Relaxed crystal structures

TaVC2 (P63/mmc), relaxed in r2SCAN:
{"group": "P6_3/mmc", "cell": {"a": 3.051, "c": 9.974}, "sites": [["Ta", "2a", 0, 0, 0], ["V", "2d", "1/3", "2/3", 0.75], ["C", "4f", "1/3", "2/3", 0.1297]]}
